Relaxed structures from a DFT study of these cases:
- Ru in place of one Si atom in the top plane of the Si-terminated tetragonal MoSi2(112) surface
- Ru in place of one Si atom 0.5 Å below the Si-terminated tetragonal MoSi2(112) surface
- Ru in place of one Si atom 2.5 Å below the Si-terminated tetragonal MoSi2(112) surface
- Ru in place of one Si atom 4.4 Å below the Si-terminated tetragonal MoSi2(112) surface

They can include metastable forms, forms that only their symmetry keeps from distorting, and reference structures, such as a clean host or a free molecule. Many lattices were held, and may come from another functional. Learned potentials proposed many of the starting structures, and made any amorphous part.

A slab (20 Mo, 1 Ru and 47 Si atoms), relaxed in rev-vdW-DF2 with the first 20 atoms held:
68
Lattice="9.0932 0 0 -4.5466 9.0856 0 0 0 24" pbc="T T F"
Si 2.273 3.452 5.5
Si 6.82 3.452 5.5
Si -2.273 7.995 5.5
Si 2.273 7.995 5.5
Si 0 2.289 6.172
Si 4.546 2.289 6.172
Si 0 6.832 6.172
Si 4.546 6.832 6.172
Mo 2.273 1.168 6.82
Mo 6.82 1.168 6.82
Mo -2.273 5.711 6.82
Mo 2.273 5.711 6.82
Si 0 0.047 7.468
Si 4.546 0.047 7.468
Si 0 4.59 7.468
Si 4.546 4.59 7.468
Si 2.273 3.426 8.141
Si 6.82 3.426 8.141
Si -2.273 7.969 8.141
Si 2.273 7.969 8.141
Mo 0 2.298 8.797
Mo 4.547 2.294 8.799
Mo -0.002 6.832 8.8
Mo 4.547 6.834 8.797
Si 2.271 1.162 9.398
Si 6.82 1.163 9.402
Si -2.274 5.699 9.402
Si 2.273 5.702 9.401
Si 4.544 0.005 10.092
Si 9.086 0.01 10.098
Si 4.547 4.545 10.1
Si 0.012 4.55 10.129
Mo -2.284 7.963 10.746
Mo 2.271 7.962 10.743
Mo 2.272 3.417 10.761
Mo 6.825 3.428 10.762
Si 0.005 2.307 11.429
Si 4.552 2.3 11.428
Si -0.008 6.833 11.419
Si 4.546 6.838 11.424
Si 2.272 1.125 12.056
Si 6.794 1.139 12.075
Si -2.257 5.683 12.081
Si 2.281 5.69 12.077
Mo 9.072 0.024 12.711
Mo 4.542 4.563 12.726
Mo 0 9.083 12.694
Mo 0.008 4.556 12.79
Si 2.379 3.375 13.298
Si 6.835 3.416 13.33
Si -2.298 7.936 13.306
Si 2.259 7.953 13.321
Si -0.142 2.204 14.081
Si 4.488 2.289 14.214
Si 4.502 6.842 14.163
Si -0.042 6.886 14.151
Mo 2.295 1.024 14.579
Mo 6.774 1.116 14.641
Mo -2.344 5.673 14.63
Mo 2.252 5.717 14.616
Si -0.023 0.06 15.342
Si -0.032 9.084 15.312
Ru 1.365 3.316 15.394
Si 4.373 4.6 15.385
Si -0.212 4.931 15.579
Si 6.36 3.335 15.757
Si -2.462 7.874 15.795
Si 2.271 7.897 15.831

A slab (20 Mo, 1 Ru and 47 Si atoms), relaxed in rev-vdW-DF2 with the first 20 atoms held:
68
Lattice="9.0932 0 0 -4.5466 9.0856 0 0 0 24" pbc="T T F"
Si 2.273 3.452 5.5
Si 6.82 3.452 5.5
Si -2.273 7.995 5.5
Si 2.273 7.995 5.5
Si 0 2.289 6.172
Si 4.546 2.289 6.172
Si 0 6.832 6.172
Si 4.546 6.832 6.172
Mo 2.273 1.168 6.82
Mo 6.82 1.168 6.82
Mo -2.273 5.711 6.82
Mo 2.273 5.711 6.82
Si 0 0.047 7.468
Si 4.546 0.047 7.468
Si 0 4.59 7.468
Si 4.546 4.59 7.468
Si 2.273 3.426 8.141
Si 6.82 3.426 8.141
Si -2.273 7.969 8.141
Si 2.273 7.969 8.141
Mo 0 2.294 8.799
Mo 4.547 2.298 8.797
Mo 0 6.834 8.796
Mo 4.548 6.832 8.8
Si 2.276 1.161 9.397
Si 6.82 1.164 9.403
Si -2.274 5.699 9.401
Si 2.273 5.702 9.4
Si 0.004 0.006 10.092
Si 4.555 0.01 10.098
Si -0.001 4.546 10.101
Si 4.534 4.551 10.13
Mo -2.264 7.962 10.745
Mo 2.276 7.962 10.743
Mo 2.273 3.417 10.759
Mo 6.814 3.429 10.763
Si -0.007 2.3 11.428
Si 4.541 2.308 11.429
Si 0.002 6.838 11.422
Si 4.555 6.834 11.419
Si 2.273 1.125 12.052
Si 6.846 1.139 12.077
Si -2.292 5.683 12.081
Si 2.266 5.69 12.077
Mo 4.568 0.024 12.711
Mo 0.004 4.564 12.725
Mo -4.547 9.084 12.693
Mo 4.539 4.557 12.789
Si 2.165 3.374 13.296
Si 6.8 3.416 13.333
Si -2.244 7.935 13.306
Si 2.29 7.954 13.321
Si 4.688 2.202 14.084
Si 0.056 2.293 14.22
Si 0.036 6.84 14.156
Si 4.584 6.891 14.153
Mo 2.252 1.029 14.565
Mo 6.864 1.116 14.645
Mo -2.2 5.676 14.626
Mo 2.294 5.714 14.616
Si 0.017 0 15.317
Si 4.531 0.05 15.339
Ru 3.181 3.323 15.391
Si 0.164 4.611 15.385
Si 4.759 4.933 15.575
Si 7.281 3.337 15.762
Si -2.225 7.886 15.798
Si 2.146 7.89 15.823

A slab (20 Mo, 1 Ru and 47 Si atoms), relaxed in rev-vdW-DF2 with the first 20 atoms held:
68
Lattice="9.0932 0 0 -4.5466 9.0856 0 0 0 24" pbc="T T F"
Si 2.273 3.452 5.5
Si 6.82 3.452 5.5
Si -2.273 7.995 5.5
Si 2.273 7.995 5.5
Si 0 2.289 6.172
Si 4.546 2.289 6.172
Si 0 6.832 6.172
Si 4.546 6.832 6.172
Mo 2.273 1.168 6.82
Mo 6.82 1.168 6.82
Mo -2.273 5.711 6.82
Mo 2.273 5.711 6.82
Si 0 0.047 7.468
Si 4.546 0.047 7.468
Si 0 4.59 7.468
Si 4.546 4.59 7.468
Si 2.273 3.426 8.141
Si 6.82 3.426 8.141
Si -2.273 7.969 8.141
Si 2.273 7.969 8.141
Mo 0 2.293 8.795
Mo 4.547 2.292 8.793
Mo 0 6.838 8.787
Mo 4.547 6.839 8.788
Si 2.271 1.16 9.406
Si 6.821 1.16 9.405
Si -2.274 5.703 9.401
Si 2.273 5.703 9.4
Si 0 0.01 10.103
Si 4.547 0.005 10.104
Si 0.001 4.546 10.096
Si 4.547 4.546 10.093
Mo 2.266 3.423 10.743
Mo 6.827 3.423 10.742
Mo -2.27 7.963 10.741
Mo 2.269 7.963 10.741
Si 4.546 2.294 11.438
Si -0.002 6.837 11.434
Si 4.548 6.847 11.439
Si 0 2.315 11.468
Si 2.261 1.141 12.09
Si 6.83 1.143 12.087
Si -2.277 5.676 12.054
Si 2.278 5.674 12.051
Mo 4.544 0.002 12.725
Mo 4.546 4.55 12.686
Mo 0.001 4.571 12.743
Mo 4.546 9.078 12.707
Si 2.302 3.399 13.33
Si 6.789 3.401 13.33
Si -2.257 7.932 13.301
Si 2.267 7.93 13.293
Si 4.545 2.291 14.225
Si -0.004 6.764 14.202
Si 4.536 6.813 14.174
Si -0.001 2.467 14.308
Mo 2.259 1.113 14.625
Mo 6.831 1.115 14.616
Mo -2.308 5.632 14.602
Mo 2.304 5.634 14.601
Si 4.526 0.024 15.311
Si -0.024 0.094 15.294
Si 4.543 4.547 15.3
Ru -0.005 4.68 15.657
Si -2.521 7.853 15.75
Si 2.302 7.875 15.742
Si 1.896 3.317 15.819
Si 7.187 3.316 15.822

A slab (20 Mo, 1 Ru and 47 Si atoms), relaxed in rev-vdW-DF2 with the first 20 atoms held:
68
Lattice="9.0932 0 0 -4.5466 9.0856 0 0 0 24" pbc="T T F"
Si 2.273 3.452 5.5
Si 6.82 3.452 5.5
Si -2.273 7.995 5.5
Si 2.273 7.995 5.5
Si 0 2.289 6.172
Si 4.546 2.289 6.172
Si 0 6.832 6.172
Si 4.546 6.832 6.172
Mo 2.273 1.168 6.82
Mo 6.82 1.168 6.82
Mo -2.273 5.711 6.82
Mo 2.273 5.711 6.82
Si 0 0.047 7.468
Si 4.546 0.047 7.468
Si 0 4.59 7.468
Si 4.546 4.59 7.468
Si 2.273 3.426 8.141
Si 6.82 3.426 8.141
Si -2.273 7.969 8.141
Si 2.273 7.969 8.141
Mo 0.001 2.297 8.788
Mo 4.548 2.294 8.795
Mo 0 6.837 8.788
Mo 4.547 6.834 8.79
Si 2.275 1.162 9.401
Si 6.818 1.159 9.404
Si -2.272 5.702 9.4
Si 2.272 5.705 9.404
Si -0.001 0.003 10.094
Si 4.547 0.003 10.103
Si 4.548 4.546 10.104
Si -0.007 4.558 10.115
Mo -2.278 7.966 10.736
Mo 2.278 7.966 10.746
Mo 2.278 3.425 10.75
Mo 6.815 3.418 10.757
Si 0 2.307 11.394
Si 4.553 2.302 11.429
Si 0 6.847 11.435
Si 4.546 6.83 11.415
Si 2.293 1.133 12.068
Si 6.812 1.148 12.09
Si -2.264 5.687 12.063
Si 2.246 5.694 12.085
Mo 4.546 0.013 12.724
Mo 9.088 0.005 12.697
Mo 0.016 4.568 12.694
Mo 4.551 4.557 12.743
Si 2.316 3.418 13.329
Si -2.272 7.94 13.324
Si 2.261 7.962 13.322
Si 6.795 3.407 13.352
Si 0.078 2.182 13.945
Si 4.512 2.302 14.197
Si -0.044 6.762 14.172
Si 4.49 6.847 14.169
Mo 2.281 1.093 14.617
Mo -2.335 5.679 14.596
Mo 2.256 5.651 14.642
Mo 6.802 1.152 14.66
Si 4.483 0.015 15.307
Si 9.013 0.03 15.334
Ru -0.841 3.696 15.398
Si 4.446 4.68 15.391
Si 1.59 3.347 15.666
Si -2.543 7.842 15.797
Si 2.035 7.883 15.786
Si 6.121 3.104 16.167

A slab (20 Mo, 1 Ru and 47 Si atoms), relaxed in rev-vdW-DF2 with the first 20 atoms held:
68
Lattice="9.0932 0 0 -4.5466 9.0856 0 0 0 24" pbc="T T F"
Si 2.273 3.452 5.5
Si 6.82 3.452 5.5
Si -2.273 7.995 5.5
Si 2.273 7.995 5.5
Si 0 2.289 6.172
Si 4.546 2.289 6.172
Si 0 6.832 6.172
Si 4.546 6.832 6.172
Mo 2.273 1.168 6.82
Mo 6.82 1.168 6.82
Mo -2.273 5.711 6.82
Mo 2.273 5.711 6.82
Si 0 0.047 7.468
Si 4.546 0.047 7.468
Si 0 4.59 7.468
Si 4.546 4.59 7.468
Si 2.273 3.426 8.141
Si 6.82 3.426 8.141
Si -2.273 7.969 8.141
Si 2.273 7.969 8.141
Mo 0.002 2.295 8.789
Mo 4.545 2.295 8.789
Mo -0.003 6.836 8.784
Mo 4.551 6.835 8.789
Si 2.271 1.164 9.405
Si 6.822 1.161 9.404
Si -2.275 5.701 9.401
Si 2.275 5.699 9.405
Si 0.001 0.005 10.102
Si 4.549 0.014 10.09
Si 0.004 4.543 10.111
Si 4.544 4.545 10.1
Mo 6.83 3.418 10.735
Mo -2.276 7.972 10.749
Mo 2.278 7.963 10.735
Mo 2.265 3.421 10.762
Si 0.006 2.295 11.438
Si 4.537 2.315 11.44
Si 0.006 6.835 11.378
Si 4.539 6.839 11.434
Si 6.818 1.138 12.075
Si 2.285 1.152 12.081
Si -2.276 5.688 12.074
Si 2.274 5.666 12.082
Mo 4.56 0.006 12.676
Mo 9.087 0.005 12.733
Mo -0.009 4.565 12.727
Mo 4.558 4.557 12.695
Si 6.783 3.408 13.29
Si 2.282 7.931 13.331
Si -2.274 7.957 13.339
Si 2.286 3.422 13.479
Si -0.02 6.828 13.946
Si 0.047 2.282 14.182
Si 4.532 2.316 14.203
Si 4.564 6.816 14.188
Mo 2.284 1.072 14.591
Mo 6.819 1.116 14.619
Mo -2.279 5.67 14.625
Mo 2.291 5.702 14.624
Si 0.014 0.033 15.31
Si 4.559 0.07 15.28
Si 4.511 4.592 15.324
Si 0.103 4.673 15.409
Si 7.121 3.344 15.7
Si -2.128 7.871 15.843
Si 2.213 7.893 15.857
Ru 0.05 6.979 16.289

A slab (20 Mo, 1 Ru and 47 Si atoms), relaxed in rev-vdW-DF2 with the first 20 atoms held:
68
Lattice="9.0932 0 0 -4.5466 9.0856 0 0 0 24" pbc="T T F"
Si 2.273 3.452 5.5
Si 6.82 3.452 5.5
Si -2.273 7.995 5.5
Si 2.273 7.995 5.5
Si 0 2.289 6.172
Si 4.546 2.289 6.172
Si 0 6.832 6.172
Si 4.546 6.832 6.172
Mo 2.273 1.168 6.82
Mo 6.82 1.168 6.82
Mo -2.273 5.711 6.82
Mo 2.273 5.711 6.82
Si 0 0.047 7.468
Si 4.546 0.047 7.468
Si 0 4.59 7.468
Si 4.546 4.59 7.468
Si 2.273 3.426 8.141
Si 6.82 3.426 8.141
Si -2.273 7.969 8.141
Si 2.273 7.969 8.141
Mo 0.001 2.291 8.798
Mo 4.545 2.291 8.796
Mo 0.002 6.838 8.796
Mo 4.544 6.837 8.795
Si 2.274 1.158 9.404
Si 6.821 1.164 9.401
Si -2.274 5.703 9.404
Si 2.273 5.704 9.404
Si 0.005 0.002 10.107
Si 4.548 0.007 10.099
Si 0.006 4.549 10.096
Si 4.542 4.55 10.096
Mo 2.27 3.411 10.749
Mo 6.82 3.431 10.749
Mo -2.273 7.953 10.759
Mo 2.271 7.978 10.759
Si 0.003 2.293 11.422
Si 4.55 2.3 11.423
Si -0.014 6.842 11.428
Si 4.564 6.84 11.435
Si 2.274 1.088 12.088
Si 6.826 1.156 12.074
Si -2.281 5.696 12.102
Si 2.278 5.68 12.063
Mo 0.014 0.009 12.73
Mo 4.542 0.026 12.709
Mo 0.013 4.533 12.714
Mo 4.527 4.533 12.712
Si 2.275 3.402 13.306
Si 6.82 3.395 13.309
Si 2.297 7.95 13.311
Ru -2.227 7.832 13.594
Si 0.007 6.78 14.103
Si -0.028 2.285 14.175
Si 4.522 2.281 14.184
Si 4.53 6.838 14.164
Mo 2.264 1.144 14.631
Mo 6.816 1.11 14.622
Mo 2.264 5.667 14.624
Mo -2.284 5.592 14.683
Si -0.049 4.573 15.339
Si 4.47 4.58 15.314
Si -0.166 9.072 15.322
Si 8.971 0.054 15.352
Si 2.048 3.335 15.792
Si 6.593 3.281 15.779
Si 1.876 7.88 15.78
Si -2.766 7.892 16.01

A slab (20 Mo, 1 Ru and 47 Si atoms), relaxed in rev-vdW-DF2 with the first 20 atoms held:
68
Lattice="9.0932 0 0 -4.5466 9.0856 0 0 0 24" pbc="T T F"
Si 2.273 3.452 5.5
Si 6.82 3.452 5.5
Si -2.273 7.995 5.5
Si 2.273 7.995 5.5
Si 0 2.289 6.172
Si 4.546 2.289 6.172
Si 0 6.832 6.172
Si 4.546 6.832 6.172
Mo 2.273 1.168 6.82
Mo 6.82 1.168 6.82
Mo -2.273 5.711 6.82
Mo 2.273 5.711 6.82
Si 0 0.047 7.468
Si 4.546 0.047 7.468
Si 0 4.59 7.468
Si 4.546 4.59 7.468
Si 2.273 3.426 8.141
Si 6.82 3.426 8.141
Si -2.273 7.969 8.141
Si 2.273 7.969 8.141
Mo -0.002 2.297 8.791
Mo 4.544 2.3 8.776
Mo 0.006 6.829 8.803
Mo 4.543 6.832 8.793
Si 2.272 1.156 9.4
Si 6.823 1.164 9.396
Si -2.273 5.704 9.423
Si 2.27 5.698 9.411
Si 0.01 0.008 10.097
Si 4.556 0.022 10.079
Si 4.534 4.539 10.1
Si -0.006 4.555 10.116
Mo -2.291 7.976 10.686
Mo 2.258 3.414 10.756
Mo 6.833 3.429 10.757
Mo 2.275 7.951 10.751
Si 0.008 2.306 11.448
Si 4.549 2.304 11.402
Si 4.562 6.823 11.437
Si -0.018 6.875 11.434
Si 2.279 1.035 12.068
Si 6.896 1.139 12.062
Si -2.385 5.638 12.078
Si 2.242 5.66 12.109
Mo 4.64 0.119 12.627
Mo 4.527 4.514 12.739
Mo 4.57 9.035 12.7
Mo -0.046 4.563 12.788
Si 2.236 3.333 13.295
Si 2.306 7.884 13.305
Si 6.797 3.36 13.377
Ru -1.595 7.436 13.404
Si 0 2.165 14.137
Si 4.553 2.231 14.151
Si 4.613 6.732 14.176
Mo 2.296 0.973 14.577
Mo 6.829 1.002 14.628
Mo 2.291 5.569 14.657
Si 0.01 6.571 14.883
Mo -2.318 5.363 14.955
Si -0.076 8.981 15.249
Si 4.476 4.423 15.349
Si 4.52 9.05 15.294
Si 0.024 4.271 15.428
Si -2.588 7.733 15.714
Si 2.325 3.156 15.765
Si 2.144 7.79 15.788
Si 6.643 3.107 15.923

A slab (20 Mo, 1 Ru and 47 Si atoms), relaxed in rev-vdW-DF2 with the first 20 atoms held:
68
Lattice="9.0932 0 0 -4.5466 9.0856 0 0 0 24" pbc="T T F"
Si 2.273 3.452 5.5
Si 6.82 3.452 5.5
Si -2.273 7.995 5.5
Si 2.273 7.995 5.5
Si 0 2.289 6.172
Si 4.546 2.289 6.172
Si 0 6.832 6.172
Si 4.546 6.832 6.172
Mo 2.273 1.168 6.82
Mo 6.82 1.168 6.82
Mo -2.273 5.711 6.82
Mo 2.273 5.711 6.82
Si 0 0.047 7.468
Si 4.546 0.047 7.468
Si 0 4.59 7.468
Si 4.546 4.59 7.468
Si 2.273 3.426 8.141
Si 6.82 3.426 8.141
Si -2.273 7.969 8.141
Si 2.273 7.969 8.141
Mo 0.001 2.301 8.716
Mo 4.547 2.299 8.794
Mo 0 6.835 8.786
Mo 4.547 6.836 8.78
Si 2.236 1.179 9.407
Si 6.857 1.18 9.407
Si -2.262 5.692 9.398
Si 2.264 5.692 9.398
Si 4.547 0.014 10.082
Si 0 0.079 10.127
Si 0.001 4.474 10.128
Si 4.546 4.531 10.101
Mo -2.289 7.963 10.73
Mo 2.287 7.963 10.73
Mo 2.254 3.423 10.75
Mo 6.842 3.424 10.754
Si 4.546 2.286 11.424
Si 4.546 6.784 11.359
Si -0.001 6.877 11.39
Si 2.222 1.133 12.012
Si 6.87 1.134 12.016
Si -2.271 5.706 12.07
Si 2.269 5.705 12.068
Ru 0.005 2.297 12.532
Mo 4.545 0.031 12.706
Mo 4.547 4.537 12.705
Mo 4.545 8.899 12.738
Mo -0.002 4.776 12.761
Si 2.227 3.425 13.307
Si 6.864 3.423 13.308
Si -2.272 7.933 13.317
Si 2.268 7.933 13.316
Si 4.546 2.299 14.114
Si 4.544 6.761 14.128
Si -0.003 6.933 14.245
Mo 2.232 1.128 14.61
Mo 6.854 1.128 14.618
Mo -2.257 5.647 14.66
Mo 2.251 5.644 14.658
Si 0 2.32 14.918
Si 4.538 0.066 15.312
Si 4.547 4.578 15.293
Si 4.539 8.969 15.33
Si -0.001 4.672 15.38
Si 2.43 3.32 15.82
Si 6.682 3.325 15.817
Si -2.287 7.879 15.838
Si 2.226 7.878 15.832
